Relaxed surfaces of HfTi2N2 (Immm)

Miller indices refer to the conventional cell with roughly a = 3.1 Å, b = 4.1 Å, c = 9.6 Å. A slab's termination, or an adsorbate's site, needn't be the most stable one. Unless it was free, the lattice is the bulk crystal's, which may come from another functional.

A (103) slab with N added as an adsorbate (8 Hf, 17 N and 16 Ti atoms), relaxed in RPBE with the first 20 atoms held:
41
Lattice="2.0755 6.7757 0 -8.3019 0 0 0 0 22.0833" pbc="T T F"
N -4.151 0.039 6.33
N 0 0.039 6.33
N -6.226 2.324 6.328
N -2.075 2.324 6.328
Ti -4.151 2.102 6.392
Ti 0 2.102 6.392
Hf -6.226 4.58 6.494
Hf -2.075 4.58 6.494
Ti -6.226 0.239 6.604
Ti -2.075 0.239 6.604
Ti -4.151 0 8.526
Ti 0 0 8.526
N -6.226 4.631 8.631
N -2.075 4.631 8.631
N -6.226 0.131 8.692
N -2.075 0.131 8.692
Hf -6.226 2.374 8.677
Hf -2.075 2.374 8.677
Ti -4.151 4.78 8.809
Ti 0 4.78 8.809
Ti -2.074 4.541 10.751
Ti -6.226 4.596 10.835
Hf -6.092 0.208 10.9
Hf -2.211 0.19 10.888
N -2.077 2.419 10.894
N -6.221 2.461 10.915
N -0.011 4.688 10.95
Ti -0.004 2.53 11.018
N -4.135 4.716 10.96
Ti -4.142 2.575 11.051
Ti -2.034 2.277 12.975
Ti -6.247 2.426 12.988
Ti 0.013 0.279 13.059
Hf -4.129 4.762 13.099
Hf -0.019 4.761 13.083
N -2.117 0.224 13.229
N -6.2 0.269 13.248
Ti -4.176 0.492 13.23
N -4.118 2.535 13.245
N -0.018 2.476 13.202
N -6.229 4.759 13.206

A (103) slab with OH added as an adsorbate (1 H, 8 Hf, 16 N, 1 O and 16 Ti atoms), relaxed in r2SCAN with the first 20 atoms held:
42
Lattice="2.0535 6.7045 0 -8.2138 0 0 0 0 21.9979" pbc="T T F"
N -4.107 0.034 6.331
N 0 0.034 6.331
N -6.16 2.291 6.33
N -2.053 2.291 6.33
Ti -4.107 2.08 6.381
Ti 0 2.08 6.381
Hf -6.16 4.527 6.478
Hf -2.053 4.527 6.478
Ti -6.16 0.227 6.592
Ti -2.053 0.227 6.592
Ti -4.107 0.001 8.501
Ti 0 0.001 8.501
Hf -6.16 2.349 8.649
Hf -2.053 2.349 8.649
N -6.16 4.58 8.598
N -2.053 4.58 8.598
N -6.16 0.125 8.659
N -2.053 0.125 8.659
Ti -4.107 4.719 8.774
Ti 0 4.719 8.774
Ti -6.16 4.498 10.714
Ti -2.053 4.539 10.725
Hf -6.227 0.168 10.84
N -6.16 2.391 10.819
Hf -1.99 0.194 10.851
N -2.051 2.429 10.86
N -4.111 4.649 10.922
N 0.004 4.668 10.926
Ti -4.095 2.534 10.993
Ti -0.01 2.552 11.005
Ti -6.154 2.25 12.846
Ti -2.059 2.333 12.926
Hf -4.329 4.716 13.049
N -6.147 0.229 13.142
Ti -4.1 0.41 13.094
Hf 0.229 4.742 13.056
N -2.058 0.293 13.153
Ti -0.002 0.494 13.182
N -4.129 2.482 13.153
N 0.027 2.539 13.177
O -6.167 5.321 14.369
H -6.169 5.456 15.324

A (103) slab with OH added as an adsorbate (1 H, 8 Hf, 16 N, 1 O and 16 Ti atoms), relaxed in r2SCAN with the first 20 atoms held:
42
Lattice="2.0535 6.7045 0 -8.2138 0 0 0 0 21.9979" pbc="T T F"
N -4.107 0.034 6.331
N 0 0.034 6.331
N -6.16 2.291 6.33
N -2.053 2.291 6.33
Ti -4.107 2.08 6.381
Ti 0 2.08 6.381
Hf -6.16 4.527 6.478
Hf -2.053 4.527 6.478
Ti -6.16 0.227 6.592
Ti -2.053 0.227 6.592
Ti -4.107 0.001 8.501
Ti 0 0.001 8.501
Hf -6.16 2.349 8.649
Hf -2.053 2.349 8.649
N -6.16 4.58 8.598
N -2.053 4.58 8.598
N -6.16 0.125 8.659
N -2.053 0.125 8.659
Ti -4.107 4.719 8.774
Ti 0 4.719 8.774
Ti -6.179 4.528 10.737
Ti -2.035 4.521 10.734
Hf -6.17 0.19 10.848
N -6.164 2.424 10.836
N -2.05 2.405 10.836
Hf -2.044 0.164 10.851
N -4.107 4.659 10.882
N 0 4.66 10.931
Ti -4.108 2.527 10.983
Ti 0.001 2.553 10.991
Ti -6.155 2.284 12.891
Ti -2.059 2.299 12.883
Hf -4.105 4.714 12.982
N -2.055 0.273 13.131
Ti -4.111 0.467 13.099
Ti 0.002 0.468 13.11
N 0 2.467 13.136
N -6.161 0.223 13.179
N -4.107 2.501 13.158
Hf 0.012 4.692 13.252
O 0.096 4.76 15.213
H 0.1 5.409 15.914

A (031) slab (8 Hf, 16 N and 16 Ti atoms), relaxed in r2SCAN:
40
Lattice="3.1175 0 0 1.5588 14.5587 0 0 0 25.3307" pbc="T T F"
N 3.118 6.524 7.632
Ti 1.559 7.86 7.602
N 3.118 3.386 8.093
Hf 1.559 5.028 8.202
Ti 1.559 2.103 8.442
N 1.559 11.763 8.864
Ti 3.118 13.113 8.901
Hf 3.118 10.203 9.196
N 1.559 8.557 9.454
Ti 3.118 7.161 9.722
Ti 3.118 3.531 10.258
N 1.559 2.134 10.446
Hf 3.118 0.592 10.787
N 3.118 13.548 10.843
Ti 1.559 12.143 11.022
Ti 1.559 8.632 11.538
N 3.118 7.226 11.771
Hf 1.559 5.649 11.939
N 3.118 4.105 12.241
Ti 1.559 2.697 12.431
Ti 3.118 13.599 12.9
N 1.559 12.191 13.089
Hf 3.118 10.647 13.391
N 1.559 9.071 13.56
Ti 3.118 7.665 13.792
Ti 3.118 4.154 14.309
Hf 3.118 1.145 14.544
N 1.559 2.748 14.488
N 3.118 14.163 14.884
Ti 1.559 12.766 15.073
Ti 1.559 9.135 15.609
N 3.118 7.739 15.877
Hf 1.559 6.093 16.135
Ti 1.559 3.184 16.43
N 3.118 4.533 16.467
Ti 3.118 14.194 16.888
Hf 3.118 11.269 17.128
N 1.559 12.911 17.238
Ti 3.118 8.437 17.728
N 1.559 9.772 17.699

A (035) slab (10 Hf, 20 N and 20 Ti atoms), relaxed in r2SCAN with the first 21 atoms held:
50
Lattice="3.1175 0 0 1.5588 17.6962 0 0 0 27.3905" pbc="T T F"
Hf 3.118 17.357 11.465
N 3.118 13.544 11.66
Ti 3.118 9.584 11.96
Ti 3.118 2.33 12.085
N 1.559 16.066 12.385
Hf 1.559 12.253 12.58
N 1.559 8.44 12.775
Ti 1.559 4.48 13.075
Ti 3.118 14.921 13.2
N 3.118 10.962 13.5
Hf 3.118 7.148 13.695
N 3.118 3.335 13.89
Ti 1.559 17.072 14.19
Ti 1.559 9.817 14.315
N 1.559 5.857 14.615
Hf 1.559 2.044 14.81
N 3.118 15.927 15.005
Ti 3.118 11.967 15.305
Ti 3.118 4.712 15.43
N 3.118 0.753 15.73
Hf 1.559 14.636 15.925
Ti 1.559 12.325 7.558
N 3.118 11.128 8.187
Hf 3.118 14.808 8.201
Ti 3.118 7.2 8.714
N 1.559 13.626 9.096
Hf 1.559 9.88 9.167
N 1.559 6.013 9.318
Ti 1.559 2.065 9.848
Ti 3.118 12.483 9.886
N 3.118 8.572 10.151
Hf 3.118 4.818 10.329
N 3.118 0.91 10.449
Ti 1.559 14.673 10.854
Ti 1.559 7.434 10.98
N 1.559 3.456 11.265
N 1.559 10.849 16.124
Ti 1.559 6.883 16.4
Ti 3.118 17.369 16.607
N 3.118 13.414 16.949
Hf 3.118 9.502 17.07
N 3.118 5.752 17.23
Ti 3.118 1.868 17.468
Ti 1.559 12.241 17.545
N 1.559 8.307 18.071
Hf 1.559 4.428 18.215
N 1.559 0.769 18.265
Ti 3.118 7.115 18.66
N 3.118 3.184 19.22
Ti 1.559 2.015 19.671

A (125) slab (9 Hf, 18 N and 18 Ti atoms), relaxed in r2SCAN:
45
Lattice="7.0119 0 0 -2.9555 6.8562 0 0 0 26.6597" pbc="T T F"
Ti 4.536 1.973 7.674
N -0.537 1.425 7.875
Hf 1.595 1.012 8.272
N 3.765 0.433 8.596
Ti 2.511 3.83 8.817
N 4.479 3.403 9.015
Ti 2.763 6.842 9.032
Hf -0.467 2.857 9.528
N 1.704 2.348 9.909
Ti 0.404 5.858 10.014
Ti 3.728 1.791 10.275
N 2.383 5.29 10.315
Hf 4.505 4.785 10.727
N -0.375 4.306 11.193
Ti 1.241 0.904 11.326
Ti 1.629 3.722 11.468
N 3.245 0.349 11.646
Hf 2.422 6.693 12.069
N -2.454 6.214 12.469
Ti -0.835 2.856 12.616
Ti -0.458 5.654 12.75
N 1.168 2.299 12.918
Hf 3.302 1.798 13.33
N 5.436 1.298 13.742
Ti 4.107 4.799 13.909
Ti 0.427 0.741 14.044
N -0.91 4.239 14.191
Hf 1.226 3.76 14.591
N 3.359 3.248 15.014
Ti 2.019 6.731 15.192
Ti 5.363 2.693 15.334
N 4.024 6.147 15.467
Hf -0.857 5.668 15.932
N 1.266 5.163 16.344
Ti 2.876 1.806 16.384
Ti 3.244 4.595 16.645
N 4.9 1.249 16.751
Hf 0.059 0.74 17.132
N 2.125 0.194 17.645
Ti 0.886 3.611 17.628
Ti 1.137 6.623 17.843
N 2.839 3.164 18.064
Hf 5.009 2.585 18.388
N 0.129 2.172 18.785
Ti 2.068 1.624 18.986

A (013) slab (12 Hf, 24 N and 24 Ti atoms), relaxed in r2SCAN:
60
Lattice="6.2351 0 0 1.5588 7.8123 0 0 0 30.1539" pbc="T T F"
Hf 1.555 7.669 7.734
Ti 3.04 5.106 7.806
Ti 6.312 5.104 7.814
N 4.674 4.193 8.636
N 1.563 4.093 8.666
N 3.13 6.831 8.763
N 6.217 6.838 8.764
Ti 4.678 5.988 9.843
Hf 6.227 3.197 9.948
Hf 3.123 3.254 9.991
Ti 1.554 5.879 9.969
Ti 1.542 0.457 10.213
Ti 4.691 0.467 10.214
N 1.552 2.253 11.251
N 4.682 2.259 11.256
N 1.558 7.443 11.332
N 4.676 7.447 11.303
Ti 3.117 1.414 12.363
Ti 6.236 1.42 12.373
Hf 3.122 6.483 12.574
Hf 6.23 6.498 12.585
Ti 4.681 3.747 12.704
Ti 1.554 3.755 12.692
N 3.116 2.882 13.815
N 6.236 2.882 13.819
N 1.56 5.499 13.81
N 4.675 5.497 13.807
Ti 3.118 4.634 14.904
Ti 6.234 4.635 14.904
Hf 1.56 1.908 15.077
Hf 4.676 1.898 15.077
Ti 1.56 6.983 15.25
Ti 4.676 6.985 15.25
N 3.119 0.924 16.339
N 6.234 0.924 16.335
N 3.118 6.122 16.347
N 6.234 6.119 16.344
Ti 1.554 0.059 17.45
Ti 4.681 0.051 17.462
Hf 1.563 5.12 17.569
Hf 4.672 5.136 17.579
Ti 3.118 2.392 17.791
Ti 6.234 2.386 17.781
N 6.235 4.175 18.822
N 1.553 1.547 18.898
N 4.683 1.553 18.903
N 3.118 4.171 18.851
Ti 1.544 3.34 19.94
Ti 4.693 3.349 19.941
Hf 3.112 0.552 20.163
Hf 6.243 0.61 20.205
Ti 6.239 5.74 20.185
Ti 3.115 5.63 20.311
N 1.577 4.781 21.39
N 4.664 4.787 21.391
N 3.12 7.425 21.517
N 6.231 7.525 21.488
Ti 1.482 6.514 22.34
Ti 4.754 6.512 22.348
Hf 6.239 3.95 22.42

A (012) slab (7 Hf, 14 N and 14 Ti atoms), relaxed in r2SCAN with the first 14 atoms held:
35
Lattice="3.1175 0 0 0 12.641 0 0 0 26.6911" pbc="T T F"
Ti 0 3.064 11.387
N 1.559 9.211 11.535
N 0 11.787 12.034
Ti 1.559 5.293 12.183
Hf 0 8.006 12.565
Ti 1.559 10.719 12.948
N 0 4.225 13.096
N 1.559 6.801 13.595
Ti 0 0.307 13.744
Hf 1.559 3.019 14.126
Ti 0 5.732 14.508
N 1.559 11.879 14.657
N 0 1.814 15.156
Ti 1.559 7.961 15.304
Ti 0 7.634 7.559
Hf 1.559 10.178 7.984
N 1.559 6.5 8.286
N 0 9.073 8.971
Ti 1.559 2.627 9.157
Hf 0 5.346 9.378
N 0 1.515 9.857
Ti 1.559 8.001 9.859
N 1.559 4.122 10.468
Ti 0 10.266 10.635
Hf 1.559 0.345 10.932
Hf 0 10.617 15.682
Ti 1.559 0.808 16.116
N 0 6.915 16.222
Ti 0 3.065 16.794
N 1.559 9.541 16.825
Hf 1.559 5.684 17.313
Ti 0 8.415 17.52
N 1.559 2.041 17.68
N 0 4.531 18.423
Ti 1.559 3.405 18.973

A (001) slab (6 Hf, 12 N and 12 Ti atoms), relaxed in r2SCAN:
30
Lattice="4.1069 0 0 0 6.2351 0 0 0 29.4132" pbc="T T F"
Hf 0 0 7.711
N 0 1.562 9.02
N 0 4.674 9.022
Ti 2.053 1.469 9.362
Ti 2.053 4.765 9.364
Ti 0 3.117 10.382
Ti 0 0.001 10.584
N 2.053 3.118 10.646
N 2.053 6.234 10.777
Hf 2.053 1.569 12.302
Hf 2.053 4.666 12.306
N 2.053 0 13.889
N 2.053 3.118 13.889
Ti 0 0 14.113
Ti 0 3.118 14.124
Ti 2.053 1.558 15.289
Ti 2.053 4.677 15.3
N 0 1.559 15.524
N 0 4.677 15.524
Hf 0 0.01 17.107
Hf 0 3.108 17.111
N 0 4.677 18.636
N 0 1.558 18.767
Ti 2.053 4.676 18.829
Ti 2.053 1.559 19.031
Ti 0 6.146 20.049
Ti 0 3.207 20.051
N 2.053 0.003 20.391
N 2.053 3.115 20.393
Hf 2.053 4.677 21.702

A (035) slab (10 Hf, 20 N and 20 Ti atoms), relaxed in r2SCAN:
50
Lattice="3.1175 0 0 1.5588 17.6962 0 0 0 26.8746" pbc="T T F"
N 3.118 11.109 7.803
Ti 3.118 7.195 7.89
Hf 1.559 9.92 8.341
N 1.559 6 8.486
Ti 1.559 2.073 9.032
Ti 3.118 12.528 8.989
N 3.118 8.52 9.342
Hf 3.118 4.799 9.479
N 3.118 0.899 9.646
Ti 1.559 14.707 10.069
Ti 1.559 7.366 10.187
N 1.559 3.461 10.443
Hf 3.118 17.45 10.719
N 3.118 13.582 10.832
Ti 3.118 9.537 11.132
Ti 3.118 2.339 11.284
N 1.559 16.04 11.594
Hf 1.559 12.232 11.671
N 1.559 8.419 11.957
Ti 1.559 4.49 12.241
Ti 3.118 14.92 12.413
N 3.118 10.961 12.65
Hf 3.118 7.154 12.91
N 3.118 3.352 13.067
Ti 1.559 17.058 13.41
Ti 1.559 9.83 13.465
N 1.559 5.84 13.808
Hf 1.559 2.038 13.965
N 3.118 15.928 14.224
Ti 3.118 11.968 14.462
Ti 3.118 4.702 14.634
N 3.118 0.773 14.918
Hf 1.559 14.656 15.203
N 1.559 10.848 15.281
Ti 1.559 6.854 15.59
Ti 3.118 17.352 15.743
N 3.118 13.307 16.042
Hf 3.118 9.439 16.156
N 3.118 5.732 16.431
Ti 3.118 1.827 16.688
Ti 1.559 12.181 16.805
N 1.559 8.293 17.228
Hf 1.559 4.393 17.395
N 1.559 0.672 17.532
Ti 3.118 7.119 17.843
Ti 3.118 14.36 17.885
N 3.118 3.192 18.388
Hf 1.559 16.968 18.534
Ti 1.559 1.997 18.984
N 3.118 15.779 19.072

A (107) slab (9 Hf, 18 N and 18 Ti atoms), relaxed in r2SCAN:
45
Lattice="4.1069 0 0 -2.0535 11.9222 0 0 0 25.9173" pbc="T T F"
N 0 2.234 7.545
Ti 2.053 2.325 7.783
Hf 2.053 9.191 8.055
Ti 0 4.042 8.314
N 2.053 4.226 8.31
N 2.053 11.115 8.726
Ti 0 11.163 9.061
Ti 0 1.18 9.319
Hf 2.053 6.162 9.252
N 2.053 1.266 9.564
N 2.053 8.272 9.971
Ti 0 8.357 10.194
Hf 2.053 3.331 10.467
Ti 2.053 10.263 10.731
N 0 10.364 10.915
N 2.053 5.433 11.263
Ti 0 5.516 11.455
Hf 2.053 0.518 11.701
Ti 2.053 7.437 11.908
N 0 7.507 12.136
N 2.053 2.568 12.537
Ti 0 2.66 12.756
Hf 0 9.579 12.959
Ti 2.053 4.575 13.161
N 0 4.666 13.381
N 0 11.65 13.781
Ti 2.053 11.72 14.009
Hf 0 6.717 14.217
Ti 2.053 1.718 14.462
N 0 1.802 14.654
N 0 8.793 15.002
Ti 2.053 8.894 15.186
Hf 0 3.904 15.45
Ti 0 10.8 15.723
N 2.053 10.885 15.946
N 0 5.969 16.353
Ti 2.053 6.055 16.598
Hf 0 1.073 16.665
Ti 0 7.994 16.856
N 2.053 8.042 17.191
N 0 3.009 17.608
Ti 2.053 3.192 17.604
Hf 2.053 9.966 17.862
Ti 0 4.909 18.135
N 2.053 5.001 18.372

A (013) slab (6 Hf, 12 N and 12 Ti atoms), relaxed in r2SCAN with the first 13 atoms held:
30
Lattice="3.1175 0 0 1.5588 7.8123 0 0 0 29.9867" pbc="T T F"
Ti 3.118 1.399 12.384
Hf 3.118 6.477 12.551
Ti 1.559 3.742 12.719
N 3.118 2.878 13.827
N 1.559 5.502 13.801
Ti 3.118 4.638 14.91
Hf 1.559 1.903 15.077
Ti 1.559 6.981 15.244
N 3.118 0.928 16.327
N 3.118 6.117 16.352
Ti 1.559 0.064 17.435
Hf 1.559 5.142 17.603
Ti 3.118 2.407 17.77
Ti 3.118 5.106 7.724
Hf 1.559 7.711 7.651
N 1.559 4.15 8.648
N 3.118 6.797 8.817
Hf 3.118 3.153 9.916
Ti 1.559 5.918 9.894
Ti 1.559 0.471 10.223
N 1.559 2.257 11.249
N 1.559 7.431 11.324
N 1.559 1.563 18.87
N 3.118 4.151 18.863
Ti 1.559 3.37 20.01
Hf 3.118 0.558 20.148
Ti 3.118 5.708 20.213
N 1.559 4.901 21.289
N 3.118 7.49 21.499
Ti 1.559 6.512 22.266

A (105) slab (7 Hf, 14 N and 14 Ti atoms), relaxed in r2SCAN with the first 13 atoms held:
35
Lattice="4.1069 0 0 -2.0535 9.1557 0 0 0 25.9198" pbc="T T F"
Ti 0 6.127 10.966
Ti 2.053 8.071 11.15
N 0 8.191 11.344
Hf 2.053 1.194 11.876
N 2.053 3.353 12.408
Ti 0 3.473 12.602
Ti 2.053 5.417 12.786
N 0 5.537 12.98
Hf 0 7.696 13.512
N 2.053 0.699 14.044
Ti 0 0.819 14.238
Ti 2.053 2.764 14.422
N 0 2.883 14.616
N 0 2.371 7.506
Ti 2.053 2.491 7.731
N 2.053 4.448 8.015
Ti 0 4.26 8.066
Hf 2.053 6.507 8.694
N 2.053 8.646 9.08
Ti 0 1.543 9.396
Ti 0 8.73 9.382
N 2.053 1.637 9.635
Hf 2.053 3.83 10.261
N 2.053 6.013 10.783
Hf 0 5.058 15.109
N 0 7.209 15.632
Ti 2.053 7.298 15.802
Ti 2.053 0.126 16.092
N 0 0.26 16.293
Hf 0 2.471 16.719
N 0 4.546 17.386
Ti 2.053 4.756 17.357
Ti 0 6.602 17.596
N 2.053 6.702 17.912
Hf 2.053 8.719 18.3

A (015) slab (6 Hf, 12 N and 12 Ti atoms), relaxed in r2SCAN:
30
Lattice="3.1175 0 0 1.5588 11.3358 0 0 0 25.6397" pbc="T T F"
Ti 1.559 8.578 7.716
N 1.559 10.368 8.33
Hf 1.559 3.592 8.628
N 3.118 7.805 8.664
Ti 3.118 0.845 9.158
Ti 3.118 9.825 9.542
N 3.118 2.886 9.896
Hf 1.559 7.108 10.132
N 1.559 0.335 10.459
Ti 1.559 2.273 11.142
Ti 3.118 4.619 11.063
N 3.118 6.55 11.662
Hf 1.559 11.092 11.971
N 1.559 4.009 12.304
Ti 3.118 8.348 12.677
Ti 1.559 6.002 12.963
N 3.118 10.341 13.336
Hf 3.118 3.259 13.669
N 1.559 7.8 13.978
Ti 1.559 0.742 14.497
Ti 1.559 9.732 14.577
N 1.559 2.68 15.181
Hf 3.118 7.242 15.508
N 3.118 0.129 15.744
Ti 1.559 4.525 16.097
Ti 3.118 2.17 16.482
N 1.559 6.545 16.976
Hf 3.118 10.758 17.011
N 3.118 3.982 17.31
Ti 3.118 5.773 17.924
